Relaxed crystal structures

TbTiO3Cl (C2/m), relaxed in r2SCAN:
{"group": "C2/m", "cell": {"a": 9.758, "b": 3.896, "c": 9.893, "beta": 106.71}, "sites": [["Tb", "4i", 0.2219, 0, 0.205], ["Ti", "4i", 0.3807, 0, 0.569], ["O", "4i", 0.1683, 0, 0.4363], ["O", "4i", 0.3501, 0, 0.7461], ["O", "4i", 0.4227, 0, 0.3766], ["Cl", "4i", 0.1127, 0, 0.904]]}

RbTbO2 (R-3m), relaxed in r2SCAN:
{"group": "R-3m", "cell": {"a": 3.501, "c": 19.558}, "sites": [["Rb", "3a", 0, 0, 0], ["Tb", "3b", 0, 0, 0.5], ["O", "6c", 0, 0, 0.2255]]}

TbSnO3Cl (C2/m), relaxed in r2SCAN:
{"group": "C2/m", "cell": {"a": 10.319, "b": 4.007, "c": 9.94, "beta": 108.02}, "sites": [["Tb", "4i", 0.2205, 0, 0.197], ["Sn", "4i", 0.3821, 0, 0.5696], ["O", "4i", 0.1711, 0, 0.4318], ["O", "4i", 0.3449, 0, 0.7565], ["O", "4i", 0.4128, 0, 0.3731], ["Cl", "4i", 0.1137, 0, 0.9021]]}

TbZrO3Cl (C2/m), relaxed in r2SCAN:
{"group": "C2/m", "cell": {"a": 10.532, "b": 4.001, "c": 9.974, "beta": 108.54}, "sites": [["Tb", "4i", 0.2254, 0, 0.1972], ["Zr", "4i", 0.3851, 0, 0.5788], ["O", "4i", 0.1737, 0, 0.4258], ["O", "4i", 0.3448, 0, 0.7643], ["O", "4i", 0.4153, 0, 0.3719], ["Cl", "4i", 0.1139, 0, 0.9027]]}

TbGeO3Cl (C2/m), relaxed in r2SCAN:
{"group": "C2/m", "cell": {"a": 9.487, "b": 3.888, "c": 9.869, "beta": 106.06}, "sites": [["Tb", "4i", 0.2173, 0, 0.2074], ["Ge", "4i", 0.3758, 0, 0.556], ["O", "4i", 0.17, 0, 0.446], ["O", "4i", 0.3474, 0, 0.7313], ["O", "4i", 0.4215, 0, 0.3818], ["Cl", "4i", 0.1132, 0, 0.9032]]}
